Relaxed point defects in Sr3YB3O9 (R-3)

Each is one defect in a periodic cell, named by the atoms that it adds and removes. Nearby atoms may have rearranged, and its site needn't be the most stable one. Unless it was free, the lattice is the bulk crystal's, which may come from another functional.

One interstitial Cl atom (B12ClO36Sr12Y4, charge -1), loosely relaxed in r2SCAN:
65
Lattice="6.1861 3.5715 -6.2548 -6.1861 3.5715 -6.2548 0 7.1431 6.2548" pbc="T T T"
O -0.282 8.923 -9.215
O 1.923 6.597 -8.955
O -1.388 5.818 -8.919
Y 0.06 7.194 -7.889
O 1.365 8.588 -6.77
O 0.459 5.301 -6.715
O -1.835 7.653 -6.686
Sr -2.079 4.763 -6.586
Sr -0.604 10.398 -6.476
Sr 3.229 6.119 -6.341
B 0.576 4.991 -5.365
B 1.561 8.733 -5.4
B -1.999 7.889 -5.318
Cl -4.283 5.175 -5.126
O 4.415 3.078 -4.868
O 1.645 4.31 -4.884
O 1.687 9.981 -4.866
O 1.213 12.971 -4.848
O -2.709 2.98 -4.559
O -3.135 7.607 -4.63
O 1.722 7.604 -4.634
O -0.982 8.538 -4.616
O -0.492 5.34 -4.529
O -1.541 11.433 -4.472
B -3.966 2.817 -4.045
B 5.166 5.822 -4.049
B -1.545 12.718 -4.032
O 3.93 6.337 -3.843
Sr -3.078 9.74 -3.395
Sr -0.636 3.108 -3.306
Y 0.08 7.106 -3.189
Sr 3.606 8.615 -3.238
Sr 0.69 11.145 -2.926
Sr 3.065 4.308 -2.844
Sr -3.722 5.893 -2.639
B 1.603 1.483 -2.266
B 4.03 11.274 -2.292
B -5.652 8.635 -2.167
O 1.43 5.874 -1.785
O 0.66 8.834 -1.817
O 1.482 2.743 -1.75
O -1.619 6.769 -1.655
O 2.907 10.736 -1.729
O -1.259 1.289 -1.555
O -4.61 7.943 -1.606
O -1.672 4.381 -1.474
O -1.479 9.841 -1.499
O -4.348 11.064 -1.517
O 5.672 9.079 -1.375
O 3.289 7.326 -1.154
B -0.403 9.169 -0.988
B -1.501 5.599 -0.895
B 2.19 6.586 -0.857
Y -0.016 0.131 0.013
Sr 2.383 9.293 0.236
Sr 0.876 4.063 0.261
Sr -2.996 8.139 0.272
O -0.298 8.914 0.366
O -1.311 5.715 0.464
O 1.789 6.518 0.468
O -0.661 2.163 0.882
Y 0.015 7.094 1.616
O -1.889 7.513 2.617
O 1.483 8.47 2.608
O 0.463 5.243 2.721

One interstitial Cl atom (B12ClO36Sr12Y4, charge +1), loosely relaxed in r2SCAN:
65
Lattice="6.1861 3.5715 -6.2548 -6.1861 3.5715 -6.2548 0 7.1431 6.2548" pbc="T T T"
O 1.761 6.58 -8.97
O -0.312 9.016 -8.968
O -1.429 5.915 -8.948
Y -0.026 7.178 -7.779
O 0.379 5.292 -6.689
O -1.891 7.807 -6.724
O 1.413 8.447 -6.686
Sr 2.896 6.048 -6.608
Sr -0.576 10.385 -6.506
Sr -2.309 4.95 -6.424
B 0.524 4.988 -5.338
B -2.015 7.783 -5.34
B 1.61 8.667 -5.335
O -5.649 5.408 -4.953
O 4.456 3.152 -4.915
O 1.618 4.315 -4.893
O 1.213 12.993 -4.916
O -3.032 7.062 -4.783
O 1.713 9.934 -4.818
O -1.143 8.526 -4.565
O -2.927 3.461 -4.543
O -0.496 5.371 -4.484
O 4.422 6 -4.48
O 1.745 7.555 -4.507
O -1.56 11.506 -4.497
B -4.096 2.944 -4.063
B 5.727 5.595 -4.051
B -1.554 12.795 -4.052
Sr -0.669 3.157 -3.342
Sr -3.005 9.762 -3.325
Y 0.021 7.139 -3.157
Sr 3.29 8.856 -2.989
Sr 3.112 4.502 -2.926
Sr -3.81 5.743 -2.86
Sr 0.582 11.208 -2.917
B 1.664 1.537 -2.226
B -5.586 8.589 -2.24
B 4.078 11.423 -2.223
O 1.673 2.814 -1.76
O 1.367 5.888 -1.761
O -1.76 6.926 -1.761
O 0.663 8.915 -1.772
O -1.803 4.529 -1.66
O 2.926 10.913 -1.67
O -4.665 7.833 -1.572
O 5.665 9.092 -1.569
O -1.222 1.422 -1.435
O -1.457 9.993 -1.396
O -4.334 11.161 -1.385
O 3.319 7.222 -1.269
B -1.593 5.731 -1.108
B 2.184 6.59 -0.874
B -0.399 9.267 -0.921
Sr 1.159 4.098 0.212
Sr -3.021 8.201 0.243
O -1.272 5.889 0.267
Sr 2.371 9.297 0.328
O -0.315 8.928 0.421
O 1.855 6.572 0.471
Cl -1.484 4.125 1.092
Y 0.054 7.1 1.671
O 0.782 5.283 2.67
O -1.844 7.694 2.68
O 1.486 8.446 2.674
Y 0.01 7.167 6.179

One interstitial Na atom (B12NaO36Sr12Y4, charge +1), loosely relaxed in r2SCAN:
65
Lattice="6.1861 3.5715 -6.2548 -6.1861 3.5715 -6.2548 0 7.1431 6.2548" pbc="T T T"
Y -0.029 7.134 -12.448
O -1.212 5.571 -8.902
O 1.846 6.576 -8.948
O -0.501 8.902 -8.871
Y -0.004 7.058 -7.748
O 0.614 5.176 -6.677
O 1.421 8.429 -6.729
Sr -1.77 4.399 -6.586
O -1.992 7.085 -6.645
Sr -0.619 10.305 -6.481
Sr 3.087 6.174 -6.376
Na -3.918 5.708 -5.935
B -2.204 7.617 -5.375
B 1.601 8.677 -5.376
B 0.736 4.93 -5.301
O 1.637 9.964 -4.927
O 1.382 13.006 -4.918
O 1.86 4.341 -4.839
O -5.738 5.385 -4.812
O -1.208 8.365 -4.764
O 4.512 3.124 -4.714
O -3.405 7.432 -4.729
O -1.703 11.451 -4.611
O -3.01 3.857 -4.499
O -0.34 5.276 -4.499
O 1.775 7.595 -4.527
O 4.558 6.477 -4.397
B -4.033 3.057 -4.047
B -1.521 12.655 -3.997
B 5.595 5.724 -3.949
Sr -3.166 9.682 -3.498
Sr -0.711 3.202 -3.156
Y -0.028 7.14 -3.198
Sr 3.712 8.552 -3.239
Sr 0.899 11.162 -2.961
Sr 3.095 4.521 -2.764
Sr -3.917 5.74 -2.824
B -5.746 8.641 -2.209
B 4.068 11.375 -2.201
B 1.574 1.592 -2.123
O -1.826 6.655 -1.85
O -4.681 7.909 -1.775
O 0.716 8.788 -1.758
O 3.022 10.623 -1.761
O 1.399 2.875 -1.663
O 1.185 5.843 -1.745
O -1.535 9.573 -1.674
O -1.271 1.312 -1.313
O 3.268 6.968 -1.34
O 5.619 9.009 -1.321
O -1.646 4.344 -1.226
O -4.3 11.265 -1.243
B -0.4 9.143 -1.038
B -1.639 5.668 -0.904
B 2.048 6.533 -0.9
Sr -3.093 8.081 0.101
Sr 0.415 4.223 0.34
Sr 2.496 9.283 0.283
O -1.463 6.047 0.424
O 1.686 6.676 0.435
O -0.384 9.192 0.361
Y -0.067 7.322 1.614
O 0.282 5.422 2.715
O -1.9 7.972 2.687
O 1.424 8.458 2.78

One interstitial Na atom (B12NaO36Sr12Y4, charge -1), loosely relaxed in r2SCAN:
65
Lattice="6.1861 3.5715 -6.2548 -6.1861 3.5715 -6.2548 0 7.1431 6.2548" pbc="T T T"
O -0.419 9.007 -8.967
O 2.006 6.439 -8.853
O -1.913 5.652 -8.672
Y -0.112 6.915 -8.074
O -0.259 12.309 -7.477
O 4.259 4.205 -7.003
O 0.501 5.122 -6.861
O 1.388 8.262 -6.826
O -1.849 7.76 -6.726
Sr -0.799 10.113 -6.462
Sr -2.574 4.973 -6.417
Sr 2.893 6.238 -6.433
Y -0.125 13.767 -5.699
B 0.501 5.077 -5.487
B 1.546 8.691 -5.522
B -2.162 7.713 -5.375
O 1.486 10.02 -5.252
O -3.253 7.002 -4.961
O -5.756 5.24 -4.948
O 1.532 4.45 -4.841
O -0.525 5.627 -4.745
O 4.129 3.07 -4.644
O 4.473 6.232 -4.545
O 1.768 7.735 -4.525
O -1.401 8.457 -4.475
O -1.264 11.525 -4.497
O -2.778 3.884 -4.211
B 5.597 5.62 -4.078
B -3.749 2.976 -3.906
B -1.367 12.825 -3.77
Sr -0.513 3.465 -3.462
Sr 3.96 8.306 -3.361
Sr -2.966 10.143 -3.31
Y -0.023 7.24 -3.175
Sr 0.859 11.181 -3.192
Sr 3.067 4.414 -2.901
Sr -3.919 5.731 -2.93
O 3.029 10.336 -2.463
B 1.559 1.634 -2.258
B -5.528 8.59 -2.24
O -4.288 8.058 -2.07
B 4.046 11.157 -2.094
O -1.719 6.39 -1.854
O 1.389 2.921 -1.764
O 1.277 5.946 -1.751
O 0.352 9.017 -1.836
O -4.62 11.269 -1.409
O 3.211 7.298 -1.289
O -1.798 9.892 -1.197
O -1.325 4.137 -1.077
B 2.1 6.641 -0.871
B -0.585 9.371 -0.881
Na -0.378 2.066 -0.787
B -1.469 5.483 -0.841
Sr -3.017 7.962 -0.062
Sr 2.422 9.549 0.063
Sr 0.861 4.27 0.377
O -1.369 5.972 0.47
O 1.793 6.607 0.491
O -0.303 9.103 0.457
O -4.336 9.368 1.345
Y 0.021 7.321 1.717
O 1.578 8.587 2.618
O 0.266 5.35 2.71
O -1.335 8.231 3.226

One interstitial Na atom (B12NaO36Sr12Y4, charge -2, atomic moments summing to 0.6 μB), loosely relaxed in r2SCAN:
65
Lattice="6.1861 3.5715 -6.2548 -6.1861 3.5715 -6.2548 0 7.1431 6.2548" pbc="T T T"
O 1.764 6.487 -8.937
O -0.351 9.03 -8.893
O -1.447 6.003 -8.82
Y 0.078 7.311 -7.563
O -4.332 4.371 -7.499
O 1.922 8.483 -6.892
O 0.447 5.206 -6.768
O -2.013 7.915 -6.769
Sr 3.098 6.159 -6.483
Sr -2.289 5.07 -6.361
Sr -0.741 10.255 -6.265
B 1.378 8.516 -5.541
B 0.611 4.968 -5.417
B -2.419 7.827 -5.445
O -3.395 6.942 -5.11
O 1.696 4.301 -4.954
O 1.48 12.995 -4.959
O 4.506 3.08 -4.866
O -5.751 5.267 -4.885
O 1.384 9.859 -4.901
O -0.408 5.391 -4.561
O 2.021 7.523 -4.617
O -1.782 8.564 -4.465
O 4.467 6.197 -4.441
O -2.923 3.783 -4.318
O -1.464 11.49 -4.266
B -4.003 3.014 -3.998
B 5.629 5.645 -3.999
B -1.517 12.808 -3.902
Y 0.036 7.447 -3.725
Sr -0.677 3.159 -3.388
Sr 3.813 8.406 -3.311
Sr -3.935 5.829 -2.981
Sr -3.072 9.958 -2.987
Sr 3.162 4.535 -2.946
Sr 0.803 11.255 -2.948
B -5.621 8.641 -2.32
B 1.612 1.746 -2.222
B 4.058 11.241 -2.238
O 1.418 3.05 -1.918
O 1.481 6.017 -1.907
O -4.407 8.099 -1.892
O 0.185 9.049 -1.906
O -1.851 6.462 -1.841
O 2.955 10.608 -1.75
O -1.245 1.214 -1.424
O -1.466 4.134 -1.295
O 5.74 8.884 -1.339
O 3.312 7.336 -1.122
B -1.648 5.432 -0.936
B 2.222 6.56 -0.886
Na -0.04 7.115 -0.886
O -1.812 9.959 -0.931
B -0.604 9.368 -0.791
Y -6.081 10.648 -0.065
Sr 0.576 3.93 0.224
Sr -3.144 7.765 0.191
Sr 2.425 9.292 0.314
O -1.358 5.824 0.396
O 1.72 6.464 0.432
O -0.183 8.911 0.461
Y 0.105 6.975 1.906
O 0.125 4.837 2.597
O -1.884 7.664 2.643
O 1.58 8.498 2.693

One interstitial Na atom (B12NaO36Sr12Y4, atomic moments summing to 0.6 μB), loosely relaxed in r2SCAN:
65
Lattice="6.1861 3.5715 -6.2548 -6.1861 3.5715 -6.2548 0 7.1431 6.2548" pbc="T T T"
O -0.401 9.013 -8.979
O 1.977 6.461 -8.864
O -1.84 5.688 -8.71
Y -0.088 6.985 -8.04
O 4.299 4.234 -7.019
O 0.496 5.147 -6.862
O 1.361 8.283 -6.801
O -1.834 7.743 -6.729
Sr -0.784 10.122 -6.481
Sr -2.551 4.985 -6.426
Sr 2.89 6.257 -6.422
Y -0.063 13.857 -5.857
B 0.508 5.069 -5.486
B 1.538 8.698 -5.489
B -2.127 7.718 -5.371
O 1.477 10.022 -5.204
O -5.757 5.287 -4.97
O 1.544 4.425 -4.862
O -3.228 7.041 -4.931
O 4.205 3.049 -4.672
O -0.517 5.607 -4.734
O 4.455 6.225 -4.536
O 1.782 7.726 -4.518
O -1.344 8.461 -4.493
O -1.312 11.482 -4.435
O -2.803 3.86 -4.252
B 5.601 5.643 -4.087
B -3.79 2.981 -3.924
B -1.577 12.716 -3.829
Sr -0.534 3.455 -3.485
Sr 3.968 8.337 -3.374
Sr -3.027 9.951 -3.31
Y 0.006 7.229 -3.162
Sr 0.831 11.155 -3.144
Sr 3.076 4.457 -2.912
Sr -3.899 5.735 -2.929
O 3.003 10.351 -2.423
B 1.54 1.587 -2.218
B -5.541 8.579 -2.233
B 4.046 11.163 -2.104
O -4.324 8.023 -1.988
O 1.413 2.897 -1.781
O 1.297 5.93 -1.752
O -1.717 6.436 -1.834
O 0.359 9.01 -1.81
O 3.231 7.294 -1.315
O 5.872 8.765 -1.257
O -4.708 11.258 -1.313
O -1.803 9.887 -1.199
O -1.342 4.164 -1.103
B 2.125 6.639 -0.885
B -0.589 9.371 -0.866
Na -0.405 2.167 -0.79
B -1.467 5.506 -0.84
Sr -3.01 7.967 0.016
Sr 2.424 9.538 0.011
Sr 0.893 4.286 0.352
O -1.355 5.969 0.479
O 1.825 6.617 0.477
O -0.304 9.125 0.477
O -4.421 9.368 1.354
Y 0.051 7.315 1.689
O 0.335 5.346 2.701
O 1.641 8.478 2.677
O -1.351 8.199 3.181

One interstitial Na atom (B12NaO36Sr12Y4, charge -3), loosely relaxed in r2SCAN:
65
Lattice="6.1861 3.5715 -6.2548 -6.1861 3.5715 -6.2548 0 7.1431 6.2548" pbc="T T T"
O 0.757 7.942 -10.099
B -0.26 9.313 -10.054
O -1.619 5.798 -8.897
O -1.107 9.042 -8.892
O 1.922 6.24 -8.848
Y -0.024 7.22 -8.045
O -4.587 4.408 -7.464
O 1.249 8.466 -6.862
O 0.201 5.339 -6.677
O -1.864 7.59 -6.7
Sr 3.157 6.122 -6.603
Sr -2.351 4.993 -6.431
Sr -0.575 10.221 -6.386
Y 6.008 3.66 -6.047
B 2.235 8.85 -5.782
B 0.577 5.138 -5.36
B -2.156 7.657 -5.361
O 1.751 4.477 -5.125
O 5.202 5.554 -5.09
O -3.198 6.935 -4.856
O 2.397 7.605 -4.89
O 1.46 9.791 -4.859
O 1.099 12.961 -4.85
O -3.118 3.652 -4.515
O -1.388 8.461 -4.531
O -0.227 5.611 -4.316
O -1.374 11.259 -4.286
B -4.374 3.195 -3.963
B -1.64 12.548 -3.975
Y 0.608 7.812 -3.772
Sr -1.068 3.041 -3.332
Sr -3.156 9.875 -3.308
Sr 3.022 4.266 -3.08
Sr 4.193 7.963 -3.139
Sr 0.835 11.231 -2.998
Sr -3.647 5.869 -2.66
O 1.89 6.447 -2.356
B 4.02 11.126 -2.42
B 1.357 1.727 -2.251
B -5.487 8.737 -2.169
O 3.011 10.318 -2
O 1.116 3.07 -1.943
O 0.338 9.004 -1.855
Na -0.087 5.58 -1.809
O -4.303 8.138 -1.808
O -1.376 1.12 -1.534
O -1.932 4.486 -1.374
O 5.854 8.904 -1.265
O -1.817 9.933 -1.281
B 2.258 6.677 -1.034
B -0.646 9.342 -0.925
O 3.358 7.412 -0.767
O -1.617 6.824 -0.677
B -2.164 5.499 -0.202
O 1.455 6.22 -0.002
Sr 2.172 9.397 0.122
Sr -3.195 8.376 0.322
O -0.352 9.178 0.429
Sr 0.699 3.754 0.558
O -1.263 5.125 0.915
Y -0.221 7.021 1.247
O 4.221 9.931 1.334
O -1.926 7.778 2.482
O 1.401 8.483 2.665
O 0.583 5.695 2.816

One interstitial H atom (B6HO18Sr6Y2, net moment 1 μB), relaxed in r2SCAN with the lattice free:
33
Lattice="6.2358 -3.6003 -3.1227 -6.236 -3.6004 -3.1229 0 7.2009 -3.1229" pbc="T T T"
Y 0.004 0.003 -9.365
B -1.578 -1.577 -7.115
B 2.163 -0.578 -7.114
B -0.573 2.163 -7.115
Sr 0.735 -3.142 -6.061
Sr -3.085 0.941 -6.061
Sr 2.361 2.208 -6.062
O -1.473 -1.228 -5.774
O 1.807 -0.661 -5.774
O -0.324 1.896 -5.774
O 2.961 -3.775 -5.009
O -4.747 -0.67 -5.009
O 1.796 4.453 -5.009
O 0.398 -5.387 -4.916
O -4.861 2.356 -4.916
O 4.474 3.039 -4.916
Y 0.004 0.002 -4.652
O -1.745 -4.446 -4.356
O -4.408 -2.983 -4.443
O 4.796 -2.327 -4.443
O 4.731 0.712 -4.356
O -2.975 3.742 -4.356
O -0.376 5.317 -4.443
O 0.333 -1.981 -3.6
O -1.88 0.709 -3.6
O 1.557 1.281 -3.6
Sr -2.325 -2.225 -3.264
Sr 3.097 -0.9 -3.264
Sr -0.761 3.133 -3.265
H 0.003 0.002 -2.382
B 0.6 -2.217 -2.254
B -2.217 0.595 -2.255
B 1.628 1.629 -2.255

One interstitial N atom (B12NO36Sr12Y4, net moment 1 μB), relaxed in r2SCAN with the lattice free:
65
Lattice="-0.0657 7.1334 6.351 -6.2352 -3.5715 6.4212 6.2047 -3.6299 6.3573" pbc="T T T"
Y -0.064 -0.039 0.13
O -1.472 -1.287 3.606
O 1.798 -0.609 3.664
O -0.472 1.878 3.732
Y -0.05 -0.052 4.781
O -4.451 -2.914 5.539
O 0.316 -1.947 5.902
O -1.889 0.471 5.924
O 1.414 1.201 5.911
Sr 3.084 -0.888 6.211
Sr -0.775 3.109 6.162
Sr -2.228 -2.306 6.348
B 0.629 -2.182 7.238
B 1.545 1.577 7.246
B -2.145 0.502 7.281
O 1.853 -2.669 7.55
O 1.465 2.894 7.58
O 4.351 -4.295 7.709
O -3.258 -0.096 7.804
O 1.286 5.835 7.783
O -5.859 -1.801 7.934
O -1.259 1.18 8.102
O -0.341 -1.907 8.196
O 1.772 0.578 8.181
O 4.431 -0.883 8.29
O -1.57 4.155 8.273
O -2.94 -3.532 8.357
B -1.69 5.462 8.63
B -4.074 -4.185 8.744
B 5.567 -1.485 8.734
Sr -3.107 2.363 9.284
Sr 3.873 1.333 9.363
Sr -0.748 -4.034 9.516
Y 0.036 -0.062 9.531
Sr 0.649 3.991 9.642
Sr 3.058 -2.823 9.682
Sr -3.928 -1.429 9.808
B 4.064 4.126 10.426
B -5.691 1.422 10.468
O 2.918 3.422 10.655
O -4.524 0.816 10.849
O 0.318 1.791 10.834
B 1.592 -5.63 10.917
O 1.378 -1.31 10.874
O -1.769 -0.585 10.902
O 1.452 -4.303 11.021
O 5.787 1.733 11.334
O -1.854 2.709 11.355
O -1.407 -5.95 11.516
O -1.508 -2.892 11.528
O 3.198 0.137 11.478
B -0.703 2.083 11.733
B 2.135 -0.648 11.825
B -1.59 -1.57 11.862
Sr 2.252 2.246 12.667
Sr -3.142 0.961 12.935
Sr 0.672 -3.211 13.064
O -0.526 1.754 13.06
O -1.519 -1.22 13.206
O 1.774 -0.779 13.168
Y 0.006 -0.024 14.296
O 1.369 1.805 14.946
O 0.263 -1.985 15.472
O -1.691 0.663 15.549
N 1.504 0.89 15.908

One interstitial Li atom (B12LiO36Sr12Y4), relaxed in r2SCAN with the lattice free:
65
Lattice="0.0372 7.232 6.2 -6.28 -3.6166 6.1648 6.3177 -3.5958 6.2124" pbc="T T T"
O -1.474 -1.333 3.487
O 1.8 -0.754 3.521
O -0.352 1.859 3.526
Y -0.007 -0.073 4.572
O 4.615 -2.255 4.912
O -0.199 5.236 5.102
O 0.329 -1.938 5.733
O -1.875 0.508 5.706
O 1.376 1.275 5.722
Sr -0.984 2.877 5.876
Sr -2.333 -2.235 6.042
Sr 3.058 -0.818 6.112
Li 0.481 4.74 6.845
B 1.524 1.752 7.02
B 0.61 -2.198 7.07
B -2.206 0.497 7.067
O 1.398 3.098 7.257
O 4.607 -4.176 7.45
O 1.813 -2.744 7.395
O -5.996 -1.702 7.401
O 1.484 6.101 7.394
O -3.302 -0.193 7.457
O -1.388 1.211 7.93
O -1.163 4.342 7.91
O -0.339 -1.841 8.011
O 1.782 0.824 8.013
O -3.01 -3.381 8.105
O 4.426 -0.894 8.14
B -1.438 5.628 8.322
B -4.098 -4.158 8.366
B 5.649 -1.432 8.416
Sr 3.988 1.384 9.123
Sr -0.842 -4.058 9.231
Sr -3.013 2.752 9.156
Y 0.053 -0.006 9.313
Sr 3.131 -2.836 9.428
Sr -3.894 -1.343 9.515
Sr 0.782 3.968 9.611
B 1.643 -5.664 10.081
B 4.015 4.232 10.132
B -5.574 1.406 10.226
O 1.383 -4.362 10.486
O -4.312 0.949 10.48
O 3.025 3.345 10.451
O 1.425 -1.288 10.618
O -1.728 -0.52 10.657
O 0.528 1.747 10.709
O -4.283 4.197 11.032
O 3.277 0.151 11.143
O -1.557 -2.842 11.248
O -1.563 2.804 11.16
B 2.196 -0.591 11.538
B -1.541 -1.524 11.6
B -0.438 2.164 11.605
Y 0.02 -6.995 12.139
Sr 0.801 -3.074 12.574
Sr -2.884 0.999 12.563
Sr 2.479 2.207 12.581
O -1.363 -1.163 12.925
O 1.898 -0.69 12.888
O -0.247 1.941 12.953
Y 0.137 0.073 14.168
O 1.947 1.283 14.931
O -1.901 0.774 14.969
O 0.333 -1.961 15.131

One interstitial Ag atom (AgB12O36Sr12Y4, net moment 1 μB), relaxed in r2SCAN with the lattice free:
65
Lattice="0.0088 7.1986 6.3018 -6.2365 -3.5836 6.276 6.3572 -3.6444 6.3603" pbc="T T T"
O 1.791 -0.583 3.439
O -1.291 -1.304 3.584
O -0.356 1.831 3.572
Y 0.13 -0.02 4.757
O -1.728 0.605 5.845
O 1.677 1.199 5.796
Sr -2.358 -2.118 5.94
O 0.532 -1.893 5.887
Sr 3.264 -1.12 6.13
Sr -0.743 3.175 6.167
B 0.645 -2.157 7.241
B -2.093 0.599 7.187
B 1.658 1.499 7.156
O 1.461 2.791 7.548
O -5.903 -1.712 7.559
O -3.229 -0.019 7.601
O 1.262 5.69 7.597
O 4.652 -4.137 7.733
O -3.593 -3.171 7.711
O 1.746 -2.781 7.781
Ag -1.812 -4.558 8.005
O -0.403 -1.761 8.07
O 1.851 0.473 8.065
O -1.286 1.285 8.077
O -1.687 4.344 8.113
B -4.303 -4.164 8.339
O 4.546 -0.927 8.274
B -1.537 5.632 8.541
B 5.745 -1.503 8.597
Sr -3.134 2.59 9.229
Sr 3.96 1.235 9.3
Y 0.054 0.03 9.405
Sr -3.847 -1.462 9.525
Sr 0.937 4.079 9.628
Sr 0.149 -3.548 9.747
Sr 3.447 -2.653 9.764
B -5.695 1.408 10.268
B 1.836 -5.71 10.38
B 4.167 4.061 10.511
O -4.554 0.735 10.608
O 0.443 1.856 10.592
O -1.701 -0.74 10.745
O 1.394 -1.393 10.831
O 2.035 -4.488 10.994
O 2.984 3.778 11.144
O -4.389 3.972 11.05
O -1.077 -6.049 11.173
O 3.307 -0.017 11.344
O 5.936 1.691 11.287
O -1.721 2.625 11.353
O -1.287 -2.974 11.577
B -0.485 2.095 11.593
B -1.455 -1.635 11.786
B 2.169 -0.66 11.752
Y -6.133 3.62 12.526
Sr -3.193 0.65 12.568
O -0.078 1.762 12.872
Sr 2.511 2.158 12.937
Sr 0.897 -3.086 13.031
O -1.394 -1.145 13.078
O 1.799 -0.642 13.086
Y -0.01 0.108 14.342
O 0.464 -1.905 15.294
O 1.558 1.427 15.332
O -1.923 0.08 15.476

One interstitial Zn atom (B12O36Sr12Y4Zn), relaxed in r2SCAN with the lattice free:
65
Lattice="0.015 7.1359 6.2699 -6.5161 -3.7191 6.4211 6.1294 -3.4752 6.1792" pbc="T T T"
Y 0.026 -0.023 0.068
O -1.32 -1.193 3.534
O 1.874 -0.617 3.714
O -0.104 1.867 3.795
Y 0.062 -0.086 4.896
O -2.009 0.335 5.734
O 0.237 -2.207 5.774
O 1.733 2.386 6.059
Sr -0.817 3.093 6.115
Sr -2.519 -2.294 6.226
Sr 3.035 -1.567 6.33
O 1.104 0.184 6.892
B -2.36 0.502 7.065
B 1.62 1.487 7.111
B 0.35 -2.317 7.155
O 4.287 -4.115 7.445
O -3.471 -0.133 7.553
O 1.464 -2.909 7.697
O -6.303 -1.879 7.845
O -1.538 1.314 7.821
O 1.323 5.807 7.768
O -0.659 -1.845 7.968
O -1.498 4.202 8.205
O -3.335 -3.582 8.263
O 1.502 1.898 8.438
B -1.529 5.535 8.503
O 4.168 -1.144 8.554
B 5.484 -1.457 8.695
B -4.375 -4.312 8.772
Y 0.02 0.182 9.081
Sr -1.007 -4.019 9.263
Sr -3.135 2.449 9.278
Sr 3.777 1.341 9.432
Sr -4.111 -1.414 9.643
Sr 2.873 -2.87 9.718
Sr 0.715 3.956 9.697
O -1.894 -0.163 10.185
B 4.059 4.197 10.232
B -5.905 1.303 10.312
B 1.247 -5.714 10.444
O -4.63 0.908 10.539
O 1.221 -1.134 10.578
O 1.146 -4.381 10.744
O 2.995 3.538 10.803
O 0.215 1.805 10.905
O -1.72 -2.42 10.954
O 5.846 1.811 11.108
O -1.6 -5.936 11.195
B -1.641 -1.058 11.156
O 3.057 0.152 11.441
O -1.977 2.654 11.441
O -4.685 3.958 11.53
B 1.899 -0.564 11.636
B -0.766 2.137 11.816
O -1.559 -0.658 12.489
Sr -3.476 1.021 12.712
Sr 0.425 -3.167 12.76
Zn -2.643 -2.452 12.831
Sr 2.1 2.091 12.779
O 1.432 -0.706 12.941
O -0.501 1.984 13.184
Y -0.316 -0.029 14.18
O -0.235 -2.032 15.178
O -2.228 0.44 15.286
O 1.24 1.012 15.385

One interstitial Mg atom (B12MgO36Sr12Y4), relaxed in r2SCAN with the lattice free:
65
Lattice="-0.2508 7.5765 6.2088 -6.2372 -3.4238 6.0464 6.3613 -3.7848 5.9746" pbc="T T T"
O -1.204 -1.776 3.36
O -0.706 1.849 3.548
O 2.095 -1.187 3.594
Y 0.119 -0.192 4.247
O -4.573 -2.476 4.898
O 4.781 -2.562 4.966
O -1.849 0.284 5.551
O 1.371 1.191 5.567
O 0.424 -2.074 5.733
Sr -0.476 3.048 5.72
Sr -2.237 -2.325 5.757
Sr 3.047 -0.93 5.942
Y -5.988 -3.242 6.474
B -2.234 0.732 6.79
B 1.529 1.535 6.899
B 0.555 -1.996 7.115
O -3.53 0.66 7.245
O 1.546 2.855 7.279
O 1.226 6.042 7.413
O 1.776 -2.372 7.63
O -1.311 1.394 7.613
O -1.574 4.454 7.598
O -3.177 -3.189 7.846
O 1.7 0.554 7.849
O -0.514 -1.673 7.92
O 4.487 -0.587 7.953
B -1.707 5.682 8.24
B -4.33 -3.968 8.318
B 5.559 -1.367 8.269
Sr -3.232 2.782 8.64
Sr 3.756 1.592 8.769
Sr -1.175 -4.034 9.041
Sr -4.03 -1.156 9.033
Y -0.149 0.206 9.151
Sr 0.709 4.264 9.164
Sr 3.039 -2.29 9.683
B 1.414 -5.248 10.01
B -5.865 1.839 9.996
B 3.956 4.14 10.299
O 1.271 -3.943 10.382
O -2.012 -0.275 10.355
O -4.88 0.967 10.359
O 0.068 2.172 10.415
O 3.1 3.104 10.712
O 1.176 -0.806 10.79
O 5.685 1.768 10.775
O -2.182 2.985 10.789
O 3.412 0.014 10.914
O -1.709 -2.587 10.963
B -0.992 2.496 11.233
B -1.774 -1.266 11.291
B 2.131 -0.066 11.44
Mg 4.073 1.666 11.869
Sr 0.452 -2.838 12.349
Sr -3.333 1.266 12.299
O -1.553 -0.874 12.609
O 1.895 0.576 12.641
O -0.852 2.325 12.617
Sr 1.573 3.127 12.667
O 0.322 -4.984 13.388
O 4.284 2.963 13.396
Y -0.165 0.498 13.757
O 0.507 -1.392 14.691
O 0.882 2.029 14.886
O -2.022 0.796 14.975
